Relaxed structures from a DFT study of Ta on Mo's site in free-standing monolayer 2H-MoTe2

They can include metastable forms and reference structures, such as a clean host or a free molecule. Learned potentials proposed many of the starting structures, and made any amorphous part.

A slab (Mo35TaTe72, net moment 1 μB), relaxed in HSE06:
108
Lattice="21.0747 0 0 -10.5374 18.2512 0 0 0 20" pbc="T T F"
Te 3.518 2.024 8.21
Te 7.03 2.029 8.21
Te 10.534 2.029 8.21
Te 14.045 2.026 8.211
Te 17.564 2.027 8.243
Te 0.004 2.076 8.209
Te -1.761 5.104 8.176
Te 1.762 5.085 8.211
Te 5.268 5.071 8.218
Te 8.781 5.072 8.211
Te 12.294 5.07 8.219
Te 15.805 5.075 8.21
Te -3.514 8.115 8.218
Te 0.003 8.116 8.217
Te 3.516 8.119 8.206
Te 7.025 8.112 8.214
Te 10.536 8.111 8.212
Te 14.047 8.115 8.21
Te 5.264 11.148 8.207
Te 12.295 11.149 8.211
Te -5.265 11.152 8.211
Te -1.755 11.156 8.21
Te 1.756 11.155 8.214
Te 8.78 11.154 8.22
Te -7.022 14.187 8.219
Te -3.509 14.194 8.211
Te -0.001 14.194 8.21
Te 3.511 14.192 8.219
Te 7.014 14.182 8.213
Te 10.544 14.191 8.212
Te -8.731 17.208 8.15
Te -5.26 17.239 8.219
Te -1.753 17.235 8.211
Te 1.753 17.237 8.219
Te 5.237 17.224 8.178
Te 8.74 17.209 8.211
Mo 3.514 0 9.999
Mo 7.039 0.004 10
Mo 10.534 0.004 10
Mo 5.273 3.034 9.999
Mo 8.783 3.045 10
Mo 12.29 3.033 10
Mo -1.758 3.138 9.999
Mo 1.792 3.068 9.999
Mo 15.787 3.054 10
Mo -3.502 6.076 10
Mo -0.018 6.078 9.999
Mo 3.511 6.104 9.999
Mo 7.028 6.085 10
Mo 10.535 6.085 10.001
Mo 14.056 6.091 10
Mo -1.755 9.134 10
Mo 1.764 9.127 10
Mo 5.266 9.127 10.001
Mo 8.782 9.123 10.001
Mo 12.292 9.123 10.001
Mo 15.801 9.127 10
Mo -3.508 12.167 10
Mo -0.002 12.169 10
Mo 3.516 12.16 10.001
Mo 7.007 12.159 10.002
Mo 10.547 12.167 10.002
Mo 14.054 12.154 10.001
Mo -8.78 15.208 10.001
Mo -5.259 15.204 10
Mo -1.753 15.207 10
Mo 1.75 15.205 10.001
Mo 5.265 15.228 10.001
Mo 8.775 15.164 10.001
Ta -10.476 18.215 10
Mo 3.524 18.246 10.001
Mo 6.941 18.206 10.001
Te 3.518 2.024 11.788
Te 7.03 2.029 11.789
Te 10.534 2.029 11.79
Te 14.045 2.026 11.79
Te 17.565 2.027 11.757
Te 0.004 2.077 11.789
Te -1.76 5.104 11.823
Te 1.762 5.085 11.787
Te 5.268 5.07 11.782
Te 8.781 5.071 11.789
Te 12.294 5.07 11.782
Te 15.806 5.076 11.79
Te -3.514 8.115 11.782
Te 0.002 8.115 11.782
Te 3.515 8.118 11.794
Te 7.024 8.111 11.787
Te 10.536 8.111 11.79
Te 14.048 8.114 11.79
Te 5.264 11.147 11.796
Te 12.296 11.149 11.791
Te -5.265 11.152 11.789
Te -1.755 11.156 11.79
Te 1.755 11.154 11.787
Te 8.78 11.153 11.784
Te -7.021 14.187 11.782
Te -3.509 14.194 11.79
Te -0.002 14.194 11.791
Te 3.511 14.192 11.783
Te 7.015 14.183 11.79
Te 10.544 14.193 11.79
Te -8.731 17.208 11.85
Te -5.26 17.239 11.781
Te -1.753 17.235 11.789
Te 1.753 17.237 11.783
Te 5.238 17.225 11.824
Te 8.741 17.209 11.791

A slab (Mo35TaTe72, charge +2, net moment 1 μB), relaxed in HSE06:
108
Lattice="21.0747 0 0 -10.5374 18.2512 0 0 0 20" pbc="T T F"
Te 3.513 2.028 8.195
Te 7.028 2.025 8.217
Te 10.539 2.03 8.192
Te 14.04 2.027 8.212
Te 17.558 2.036 8.232
Te 0.004 2.106 8.198
Te -1.766 5.107 8.167
Te 1.762 5.094 8.194
Te 5.268 5.073 8.219
Te 8.783 5.07 8.216
Te 12.295 5.071 8.213
Te 15.804 5.078 8.207
Te -3.518 8.115 8.215
Te 0.002 8.114 8.224
Te 3.516 8.12 8.207
Te 7.027 8.112 8.192
Te 10.538 8.112 8.213
Te 14.046 8.109 8.199
Te -5.268 11.146 8.214
Te 5.27 11.145 8.215
Te 8.775 11.146 8.21
Te 12.3 11.148 8.208
Te -1.754 11.155 8.203
Te 1.754 11.158 8.202
Te -6.997 14.168 8.168
Te -3.51 14.196 8.224
Te 0.002 14.191 8.202
Te 3.513 14.196 8.225
Te 6.998 14.172 8.168
Te 10.542 14.188 8.231
Te -8.711 17.201 8.198
Te -5.245 17.23 8.193
Te -1.748 17.237 8.209
Te 1.749 17.242 8.214
Te 5.235 17.225 8.169
Te 8.726 17.206 8.224
Ta 0.038 0.022 10
Mo 3.582 0.015 10
Mo 10.533 0.022 10
Mo 5.249 3.028 10
Mo 8.797 3.029 10
Mo 12.278 3.034 10
Mo -1.776 3.149 10
Mo 1.805 3.093 10
Mo 15.787 3.056 10
Mo -3.498 6.075 10
Mo -0.013 6.056 10
Mo 3.499 6.093 10
Mo 7.023 6.105 10
Mo 10.541 6.085 10
Mo 14.056 6.093 10
Mo -1.761 9.135 10
Mo 1.769 9.14 10
Mo 5.285 9.109 10
Mo 8.766 9.117 10
Mo 12.305 9.126 10
Mo 15.789 9.116 10
Mo 10.538 12.144 10
Mo -7.023 12.184 10
Mo -3.507 12.157 10
Mo 0 12.167 10
Mo 3.508 12.156 10
Mo 7.024 12.187 10
Mo -8.699 15.138 10
Mo 8.703 15.131 10
Mo -5.299 15.213 10
Mo -1.738 15.212 10
Mo 1.743 15.212 10
Mo 5.298 15.226 10
Mo -3.514 18.237 10
Mo 3.528 18.239 10
Mo 6.919 18.224 10
Te 3.513 2.028 11.805
Te 7.028 2.025 11.783
Te 10.539 2.03 11.808
Te 14.04 2.026 11.788
Te 17.558 2.036 11.768
Te 0.004 2.106 11.802
Te -1.766 5.107 11.833
Te 1.762 5.094 11.806
Te 5.268 5.073 11.781
Te 8.783 5.07 11.784
Te 12.295 5.071 11.787
Te 15.804 5.078 11.793
Te -3.518 8.115 11.785
Te 0.002 8.114 11.776
Te 3.517 8.12 11.793
Te 7.027 8.112 11.808
Te 10.538 8.112 11.787
Te 14.046 8.109 11.801
Te -5.268 11.146 11.786
Te 5.27 11.145 11.784
Te 8.775 11.146 11.789
Te 12.3 11.148 11.792
Te -1.754 11.155 11.797
Te 1.754 11.158 11.797
Te -6.997 14.168 11.831
Te -3.51 14.196 11.776
Te 0.003 14.191 11.798
Te 3.513 14.196 11.775
Te 6.998 14.172 11.831
Te 10.542 14.188 11.768
Te -8.711 17.201 11.802
Te -5.246 17.23 11.807
Te -1.748 17.237 11.791
Te 1.749 17.242 11.786
Te 5.235 17.225 11.831
Te 8.726 17.206 11.776

A slab (Mo35TaTe72, charge -1), relaxed in r2SCAN+rVV10:
108
Lattice="21.2375 0 0 -10.6187 18.3922 0 0 0 20" pbc="T T F"
Te 3.534 2.04 8.214
Te 7.077 2.041 8.207
Te 10.618 2.041 8.206
Te 14.159 2.041 8.205
Te 17.703 2.041 8.212
Te 0 2.082 8.185
Te -1.773 5.121 8.202
Te 1.772 5.12 8.203
Te 5.306 5.108 8.207
Te 8.847 5.108 8.206
Te 12.389 5.108 8.206
Te 15.931 5.109 8.206
Te -3.539 8.179 8.203
Te -0.001 8.178 8.204
Te 3.538 8.178 8.202
Te 7.077 8.175 8.205
Te 10.619 8.176 8.207
Te 14.16 8.175 8.206
Te -5.305 11.239 8.204
Te -1.769 11.24 8.202
Te 1.767 11.24 8.201
Te 5.304 11.238 8.201
Te 8.848 11.242 8.205
Te 12.39 11.242 8.207
Te -7.07 14.297 8.204
Te -3.536 14.303 8.205
Te -0.001 14.303 8.202
Te 3.535 14.302 8.201
Te 7.07 14.297 8.2
Te 10.619 14.311 8.214
Te -8.815 17.351 8.185
Te -5.298 17.366 8.205
Te -1.768 17.367 8.203
Te 1.766 17.367 8.201
Te 5.297 17.367 8.201
Te 8.815 17.351 8.183
Ta 0 -0.001 10
Mo -1.777 3.093 9.999
Mo 1.777 3.093 10.001
Mo 5.311 3.066 10
Mo 8.849 3.064 9.999
Mo 12.388 3.064 9.998
Mo 15.926 3.066 9.998
Mo -3.539 6.142 9.999
Mo 0 6.14 9.999
Mo 3.538 6.142 9.999
Mo 7.078 6.132 9.998
Mo 10.618 6.13 9.998
Mo 14.159 6.132 9.998
Mo -5.306 9.198 9.999
Mo -1.77 9.201 9.998
Mo 1.769 9.201 9.997
Mo 5.305 9.198 9.997
Mo 8.846 9.197 9.998
Mo 12.391 9.196 9.999
Mo -7.07 12.256 10
Mo -3.535 12.259 9.999
Mo -0.001 12.261 9.996
Mo 3.534 12.259 9.995
Mo 7.069 12.256 9.997
Mo 10.618 12.258 9.999
Mo -8.828 15.307 10.001
Mo -5.301 15.321 10
Mo -1.766 15.324 9.998
Mo 1.766 15.324 9.996
Mo 5.3 15.321 9.996
Mo 8.828 15.307 9.998
Mo -7.052 18.385 10.001
Mo -3.529 18.386 10
Mo -0.001 18.387 9.998
Mo 3.529 18.386 9.997
Mo 7.051 18.384 9.998
Te 3.535 2.041 11.787
Te 7.079 2.041 11.792
Te 10.619 2.041 11.79
Te 14.159 2.04 11.79
Te 17.702 2.04 11.785
Te -0.001 2.083 11.815
Te -1.773 5.121 11.795
Te 1.772 5.122 11.796
Te 5.306 5.11 11.791
Te 8.848 5.108 11.791
Te 12.389 5.108 11.791
Te 15.93 5.109 11.79
Te -3.538 8.179 11.794
Te 0 8.18 11.791
Te 3.538 8.18 11.793
Te 7.077 8.176 11.79
Te 10.618 8.175 11.79
Te 14.16 8.175 11.792
Te -5.304 11.238 11.794
Te -1.767 11.241 11.793
Te 1.768 11.241 11.791
Te 5.303 11.239 11.791
Te 8.846 11.242 11.79
Te 12.39 11.241 11.792
Te -7.07 14.296 11.797
Te -3.534 14.302 11.793
Te 0 14.302 11.791
Te 3.535 14.302 11.79
Te 7.068 14.296 11.793
Te 10.618 14.31 11.785
Te -8.816 17.351 11.817
Te -5.297 17.366 11.796
Te -1.766 17.366 11.794
Te 1.766 17.366 11.792
Te 5.296 17.366 11.793
Te 8.813 17.35 11.815

A slab (Mo35TaTe72, charge -1), relaxed in HSE06:
108
Lattice="21.0747 0 0 -10.5374 18.2512 0 0 0 20" pbc="T T F"
Te 3.51 2.026 8.222
Te 7.026 2.028 8.216
Te 10.538 2.027 8.217
Te 14.051 2.025 8.217
Te 17.567 2.025 8.223
Te 0.001 2.073 8.189
Te -1.759 5.083 8.212
Te 1.76 5.083 8.212
Te 5.268 5.072 8.216
Te 8.781 5.071 8.218
Te 12.295 5.07 8.218
Te 15.808 5.07 8.216
Te -3.512 8.116 8.213
Te 0 8.116 8.215
Te 3.511 8.117 8.214
Te 7.023 8.114 8.218
Te 10.537 8.113 8.218
Te 14.051 8.112 8.217
Te -5.265 11.152 8.214
Te -1.755 11.154 8.215
Te 1.753 11.154 8.214
Te 5.262 11.153 8.215
Te 8.778 11.156 8.218
Te 12.294 11.155 8.217
Te -7.015 14.185 8.211
Te -3.508 14.193 8.215
Te -0.001 14.193 8.214
Te 3.506 14.192 8.215
Te 7.013 14.186 8.213
Te 10.537 14.199 8.224
Te -8.739 17.212 8.188
Te -5.254 17.234 8.211
Te -1.752 17.235 8.213
Te 1.752 17.233 8.213
Te 5.255 17.233 8.212
Te 8.741 17.213 8.19
Ta 0.002 -0.002 10
Mo 5.272 3.045 10.001
Mo 8.783 3.042 10.002
Mo 12.294 3.041 10.002
Mo 15.805 3.043 10.001
Mo -1.765 3.071 10
Mo 1.766 3.072 10
Mo -3.513 6.096 10.001
Mo 0.001 6.094 10.001
Mo 3.513 6.096 10.002
Mo 7.025 6.087 10.002
Mo 10.538 6.084 10.003
Mo 14.052 6.085 10.002
Mo -5.265 9.128 10.002
Mo -1.756 9.129 10.002
Mo 1.755 9.13 10.002
Mo 5.264 9.129 10.003
Mo 8.779 9.127 10.003
Mo 12.295 9.126 10.003
Mo -7.016 12.161 10.002
Mo -3.509 12.166 10.002
Mo -0.001 12.167 10.002
Mo 3.506 12.165 10.002
Mo 7.013 12.162 10.003
Mo 10.536 12.164 10.002
Mo -8.759 15.185 10.001
Mo -5.259 15.204 10.001
Mo -1.752 15.207 10.001
Mo 1.751 15.207 10.002
Mo 5.258 15.204 10.002
Mo 8.759 15.185 10.002
Mo -6.993 18.244 10
Mo -3.501 18.247 10.001
Mo 0 18.247 10.001
Mo 3.501 18.245 10.001
Mo 6.994 18.243 10.001
Te 3.509 2.025 11.778
Te 7.025 2.027 11.786
Te 10.538 2.026 11.787
Te 14.052 2.025 11.786
Te 17.568 2.025 11.779
Te 0.001 2.073 11.811
Te -1.758 5.082 11.79
Te 1.76 5.082 11.79
Te 5.267 5.071 11.787
Te 8.781 5.07 11.787
Te 12.295 5.069 11.787
Te 15.809 5.07 11.787
Te -3.511 8.116 11.79
Te 0 8.115 11.789
Te 3.51 8.117 11.79
Te 7.023 8.114 11.788
Te 10.537 8.113 11.787
Te 14.052 8.112 11.787
Te -5.264 11.152 11.79
Te -1.756 11.154 11.789
Te 1.753 11.154 11.79
Te 5.262 11.153 11.791
Te 8.778 11.156 11.788
Te 12.295 11.155 11.787
Te -7.014 14.186 11.79
Te -3.508 14.194 11.788
Te -0.001 14.193 11.789
Te 3.506 14.193 11.789
Te 7.014 14.187 11.791
Te 10.538 14.2 11.78
Te -8.738 17.213 11.812
Te -5.255 17.234 11.789
Te -1.752 17.235 11.789
Te 1.752 17.234 11.79
Te 5.255 17.233 11.791
Te 8.742 17.214 11.812

A slab (Mo35TaTe72, charge -2, net moment 3 μB), relaxed in r2SCAN+rVV10:
108
Lattice="21.2375 0 0 -10.6187 18.3922 0 0 0 20" pbc="T T F"
Te 3.54 2.136 8.114
Te -3.456 14.259 8.114
Te 10.541 14.262 8.115
Te 7.066 2.045 8.211
Te 10.611 2.037 8.217
Te 14.161 2.042 8.209
Te 17.717 2.035 8.229
Te 0.014 2.09 8.185
Te -1.771 5.129 8.198
Te 1.769 5.137 8.214
Te 5.314 5.129 8.214
Te 8.85 5.113 8.205
Te 12.392 5.11 8.209
Te 15.933 5.111 8.209
Te -3.535 8.18 8.203
Te 0.007 8.185 8.201
Te 3.54 8.188 8.199
Te 7.073 8.18 8.203
Te 10.618 8.175 8.205
Te 14.162 8.188 8.217
Te -1.754 11.23 8.212
Te 1.776 11.239 8.2
Te 5.3 11.237 8.199
Te 8.836 11.23 8.215
Te -5.293 11.252 8.206
Te 12.382 11.254 8.211
Te 0.018 14.3 8.212
Te 3.536 14.298 8.201
Te 7.056 14.296 8.214
Te 8.818 17.338 8.185
Te -1.77 17.354 8.206
Te 1.769 17.367 8.203
Te 5.294 17.365 8.198
Te -7.071 14.34 8.279
Te -8.785 17.335 8.265
Te -5.334 17.349 8.278
Mo 7.118 0.011 10
Ta 21.204 0.022 10
Mo 3.568 0.257 10
Mo -1.756 3.114 10
Mo 1.816 3.098 10
Mo 5.283 3.08 10
Mo 8.837 3.077 10
Mo 12.39 3.064 10
Mo 15.928 3.068 10
Mo -3.536 6.144 10
Mo 7.089 6.148 10
Mo 10.62 6.132 10
Mo 14.162 6.134 10
Mo -0.011 6.158 10
Mo 3.542 6.165 10
Mo -5.288 9.208 10
Mo -1.76 9.189 10
Mo 1.775 9.204 10
Mo 5.303 9.203 10
Mo 8.842 9.183 10
Mo 12.375 9.204 10
Mo 7.053 12.246 10
Mo 14.17 12.226 10
Mo -3.509 12.282 10
Mo 0.02 12.253 10
Mo 3.537 12.256 10
Mo 10.595 12.281 10
Mo -5.083 15.199 10
Mo 12.183 15.178 10.001
Mo -1.77 15.294 10
Mo 1.783 15.326 10
Mo 5.283 15.326 10
Mo 8.846 15.274 10
Mo 0.002 18.372 10
Mo 3.532 18.387 10
Mo 7.046 18.359 10
Te -7.071 14.34 11.722
Te -8.784 17.336 11.736
Te -5.334 17.35 11.722
Te 7.066 2.046 11.789
Te 10.611 2.037 11.782
Te 14.161 2.042 11.791
Te 17.717 2.035 11.771
Te 0.015 2.091 11.815
Te -1.771 5.13 11.801
Te 1.769 5.137 11.785
Te 5.314 5.129 11.785
Te 8.85 5.113 11.794
Te 12.392 5.11 11.79
Te 15.933 5.111 11.791
Te -3.535 8.18 11.797
Te 0.007 8.185 11.798
Te 3.54 8.188 11.8
Te 7.073 8.18 11.796
Te 10.618 8.175 11.794
Te 14.162 8.188 11.782
Te -1.754 11.23 11.787
Te 1.776 11.238 11.799
Te 5.3 11.236 11.8
Te 8.836 11.229 11.785
Te -5.293 11.252 11.794
Te 12.382 11.254 11.789
Te 0.018 14.3 11.787
Te 3.536 14.298 11.798
Te 7.056 14.296 11.786
Te 8.818 17.338 11.815
Te -1.77 17.354 11.793
Te 1.769 17.367 11.797
Te 5.293 17.365 11.802
Te 3.54 2.136 11.885
Te -3.456 14.259 11.886
Te 10.541 14.262 11.886

A slab (Mo35TaTe72, charge -2, net moment 1 μB), relaxed in r2SCAN+rVV10:
108
Lattice="21.2375 0 0 -10.6187 18.3922 0 0 0 20" pbc="T T F"
Te 3.537 2.041 8.214
Te 7.08 2.042 8.211
Te 10.621 2.043 8.211
Te 14.163 2.042 8.211
Te 17.706 2.041 8.215
Te 0.002 2.083 8.187
Te -1.769 5.121 8.205
Te 1.774 5.121 8.206
Te 5.309 5.109 8.211
Te 8.851 5.109 8.209
Te 12.392 5.109 8.21
Te 15.934 5.109 8.211
Te -3.537 8.179 8.207
Te 0.003 8.179 8.21
Te 3.542 8.179 8.206
Te 7.081 8.175 8.212
Te 10.621 8.176 8.21
Te 14.162 8.175 8.211
Te -5.303 11.238 8.207
Te -1.766 11.241 8.208
Te 1.771 11.241 8.209
Te 5.308 11.238 8.207
Te 8.851 11.244 8.21
Te 12.392 11.244 8.211
Te -7.067 14.298 8.206
Te -3.533 14.303 8.21
Te 0.003 14.304 8.209
Te 3.538 14.303 8.209
Te 7.073 14.298 8.206
Te 10.621 14.312 8.215
Te -8.813 17.352 8.188
Te -5.296 17.367 8.206
Te -1.764 17.369 8.207
Te 1.769 17.369 8.207
Te 5.301 17.367 8.206
Te 8.818 17.352 8.187
Ta 0.002 0 10
Mo -1.775 3.093 10
Mo 1.781 3.092 10
Mo 5.31 3.065 10
Mo 8.851 3.066 10
Mo 12.393 3.066 10
Mo 15.932 3.065 10
Mo -3.535 6.141 10
Mo 0.002 6.139 10
Mo 3.54 6.142 10
Mo 7.082 6.13 10
Mo 10.621 6.131 10
Mo 14.162 6.131 10
Mo -5.304 9.198 10
Mo -1.769 9.2 10
Mo 1.775 9.2 10
Mo 5.308 9.198 10
Mo 8.852 9.199 10
Mo 12.391 9.198 10
Mo -7.067 12.259 10
Mo -3.535 12.259 10
Mo 0.002 12.262 10
Mo 3.54 12.259 10
Mo 7.073 12.258 10
Mo 10.621 12.263 10
Mo -8.826 15.307 10
Mo -5.3 15.323 10
Mo -1.763 15.327 10
Mo 1.769 15.327 10
Mo 5.305 15.323 10
Mo 8.832 15.308 10
Mo -7.05 18.387 10
Mo -3.529 18.386 10
Mo 0.002 18.389 10
Mo 3.534 18.386 10
Mo 7.055 18.386 10
Te 3.537 2.041 11.786
Te 7.08 2.042 11.789
Te 10.621 2.043 11.789
Te 14.163 2.042 11.789
Te 17.706 2.041 11.785
Te 0.002 2.083 11.813
Te -1.769 5.121 11.795
Te 1.774 5.121 11.794
Te 5.309 5.109 11.789
Te 8.851 5.109 11.791
Te 12.392 5.109 11.79
Te 15.934 5.109 11.789
Te -3.537 8.179 11.793
Te 0.003 8.179 11.79
Te 3.542 8.179 11.794
Te 7.081 8.175 11.789
Te 10.621 8.176 11.79
Te 14.162 8.175 11.79
Te -5.303 11.238 11.793
Te -1.766 11.241 11.792
Te 1.771 11.241 11.792
Te 5.308 11.238 11.793
Te 8.85 11.244 11.79
Te 12.392 11.244 11.789
Te -7.067 14.298 11.795
Te -3.533 14.303 11.79
Te 0.003 14.304 11.792
Te 3.538 14.303 11.791
Te 7.073 14.298 11.794
Te 10.621 14.313 11.785
Te -8.813 17.352 11.813
Te -5.296 17.367 11.794
Te -1.764 17.369 11.794
Te 1.769 17.369 11.793
Te 5.301 17.367 11.794
Te 8.818 17.352 11.813

A slab (Mo35TaTe72, charge +1), relaxed in rev-vdW-DF2:
108
Lattice="21.2289 0 0 -10.6145 18.3848 0 0 0 20" pbc="T T F"
Te -8.81 17.343 8.141
Te 3.546 2.043 8.181
Te 7.084 2.045 8.18
Te 10.612 2.043 8.182
Te 14.151 2.043 8.182
Te 17.7 2.038 8.208
Te 0.003 2.084 8.176
Te -1.774 5.132 8.16
Te 1.774 5.117 8.19
Te 5.308 5.107 8.193
Te 8.846 5.11 8.182
Te 12.385 5.106 8.188
Te 15.921 5.108 8.183
Te -3.539 8.173 8.188
Te 0 8.174 8.189
Te 3.54 8.179 8.179
Te 7.076 8.171 8.187
Te 10.612 8.168 8.183
Te 14.15 8.174 8.183
Te -5.305 11.234 8.185
Te -1.769 11.24 8.182
Te 1.769 11.236 8.187
Te 5.301 11.231 8.18
Te 8.846 11.235 8.194
Te 12.385 11.228 8.182
Te -7.076 14.292 8.199
Te -3.533 14.297 8.179
Te -0.004 14.297 8.182
Te 3.536 14.298 8.189
Te 7.071 14.29 8.193
Te 10.618 14.292 8.181
Te 8.811 17.341 8.176
Te -5.3 17.367 8.198
Te -1.766 17.362 8.185
Te 1.768 17.362 8.189
Te 5.284 17.355 8.161
Mo 3.528 0.008 10
Mo 7.09 0.01 9.998
Mo 10.615 0.003 9.997
Mo 14.162 0 9.997
Mo -1.765 3.134 9.997
Mo 1.801 3.075 9.999
Mo 5.315 3.051 9.999
Mo 8.846 3.07 9.997
Mo 12.38 3.057 9.996
Mo 15.914 3.068 9.996
Mo -3.533 6.121 9.996
Mo -0.016 6.124 9.997
Mo 3.539 6.149 9.998
Mo 7.081 6.128 9.998
Mo 10.614 6.128 9.997
Mo 14.157 6.135 9.996
Mo -1.77 9.203 9.996
Mo 1.773 9.192 9.997
Mo 5.304 9.194 9.998
Mo 8.848 9.189 9.999
Mo 12.378 9.188 9.998
Mo 15.919 9.191 9.997
Mo 7.059 12.244 10
Mo 14.151 12.24 9.999
Mo -3.537 12.258 9.997
Mo -0.001 12.257 9.997
Mo 3.541 12.254 9.998
Mo 10.629 12.257 10
Mo -5.29 15.312 9.999
Mo -1.769 15.319 9.997
Mo 1.761 15.315 9.997
Mo 5.302 15.336 9.998
Mo 8.856 15.291 10
Mo 12.369 15.325 10.001
Mo 7.02 18.346 9.998
Ta -10.58 18.364 10
Te 3.546 2.045 11.818
Te 7.086 2.045 11.815
Te 10.613 2.043 11.81
Te 14.151 2.044 11.81
Te 17.699 2.039 11.786
Te 0.001 2.085 11.821
Te -1.775 5.133 11.834
Te 1.774 5.119 11.806
Te 5.308 5.107 11.803
Te 8.847 5.109 11.812
Te 12.385 5.106 11.803
Te 15.921 5.108 11.809
Te -3.539 8.173 11.804
Te -0.001 8.174 11.805
Te 3.539 8.179 11.818
Te 7.076 8.171 11.809
Te 10.613 8.167 11.812
Te 14.151 8.172 11.81
Te -5.304 11.232 11.811
Te -1.769 11.239 11.812
Te 1.768 11.236 11.809
Te 5.3 11.23 11.818
Te 8.845 11.233 11.806
Te 12.386 11.226 11.816
Te -7.075 14.291 11.8
Te -3.531 14.296 11.817
Te -0.003 14.297 11.812
Te 3.535 14.298 11.807
Te 7.07 14.29 11.806
Te 10.617 14.292 11.82
Te 8.811 17.343 11.823
Te -5.299 17.367 11.8
Te -1.765 17.362 11.81
Te 1.768 17.363 11.804
Te 5.282 17.357 11.835
Te -8.81 17.344 11.859

A slab (Mo35TaTe72, net moment 1 μB), relaxed in rev-vdW-DF2:
108
Lattice="21.2289 0 0 -10.6145 18.3848 0 0 0 20" pbc="T T F"
Te 3.539 2.041 8.188
Te 7.08 2.042 8.184
Te 10.613 2.042 8.185
Te 14.152 2.041 8.186
Te 17.698 2.039 8.208
Te 0.001 2.085 8.173
Te -1.773 5.128 8.169
Te 1.773 5.119 8.187
Te 5.306 5.106 8.192
Te 8.845 5.108 8.186
Te 12.384 5.106 8.19
Te 15.922 5.108 8.186
Te -3.538 8.174 8.188
Te 0.001 8.175 8.189
Te 3.54 8.178 8.182
Te 7.076 8.172 8.188
Te 10.613 8.171 8.187
Te 14.152 8.173 8.185
Te -5.304 11.234 8.186
Te -1.768 11.238 8.183
Te 1.769 11.236 8.187
Te 5.303 11.232 8.183
Te 8.845 11.237 8.194
Te 12.385 11.232 8.185
Te -7.072 14.292 8.192
Te -3.533 14.297 8.182
Te -0.001 14.297 8.184
Te 3.536 14.298 8.191
Te 7.069 14.291 8.19
Te 10.616 14.298 8.19
Te -8.813 17.343 8.155
Te 8.81 17.342 8.174
Te -5.299 17.363 8.192
Te -1.766 17.361 8.185
Te 1.767 17.362 8.189
Te 5.288 17.357 8.172
Mo 3.545 -0.001 9.999
Mo 7.087 0.003 9.997
Mo 10.614 0 9.997
Mo -1.767 3.121 9.998
Mo 1.789 3.085 9.998
Mo 5.313 3.056 9.997
Mo 8.845 3.066 9.996
Mo 12.381 3.058 9.997
Mo 15.913 3.069 9.998
Mo -3.534 6.128 9.997
Mo -0.01 6.128 9.997
Mo 3.537 6.146 9.997
Mo 7.078 6.129 9.997
Mo 10.613 6.129 9.997
Mo 14.156 6.133 9.996
Mo -5.308 9.193 9.996
Mo -1.769 9.2 9.996
Mo 1.773 9.194 9.997
Mo 5.305 9.194 9.998
Mo 8.845 9.19 9.998
Mo 12.382 9.191 9.997
Mo 7.061 12.249 10
Mo 14.156 12.246 9.998
Mo -3.534 12.257 9.996
Mo 0 12.257 9.996
Mo 3.539 12.253 9.998
Mo 10.624 12.255 10
Mo -8.841 15.314 10
Mo -5.294 15.313 9.998
Mo -1.767 15.317 9.996
Mo 1.763 15.316 9.997
Mo 5.302 15.329 10
Mo 8.839 15.294 10.001
Ta -10.599 18.377 10.001
Mo 3.54 18.382 9.998
Mo 7.029 18.356 10
Te 3.54 2.042 11.808
Te 7.08 2.042 11.81
Te 10.612 2.042 11.808
Te 14.151 2.042 11.809
Te 17.697 2.04 11.789
Te 0.001 2.086 11.826
Te -1.773 5.129 11.825
Te 1.773 5.12 11.808
Te 5.306 5.106 11.802
Te 8.846 5.107 11.807
Te 12.385 5.106 11.803
Te 15.922 5.109 11.808
Te -3.538 8.175 11.804
Te 0 8.175 11.804
Te 3.539 8.177 11.813
Te 7.075 8.171 11.807
Te 10.614 8.17 11.808
Te 14.153 8.173 11.808
Te -5.302 11.233 11.808
Te -1.768 11.238 11.809
Te 1.768 11.236 11.807
Te 5.302 11.231 11.814
Te 8.845 11.235 11.805
Te 12.387 11.231 11.811
Te -7.07 14.291 11.804
Te -3.532 14.296 11.811
Te -0.002 14.297 11.809
Te 3.535 14.297 11.806
Te 7.068 14.29 11.81
Te 10.617 14.298 11.81
Te -8.811 17.343 11.845
Te 8.809 17.342 11.827
Te -5.297 17.363 11.804
Te -1.766 17.36 11.808
Te 1.766 17.362 11.806
Te 5.286 17.357 11.827
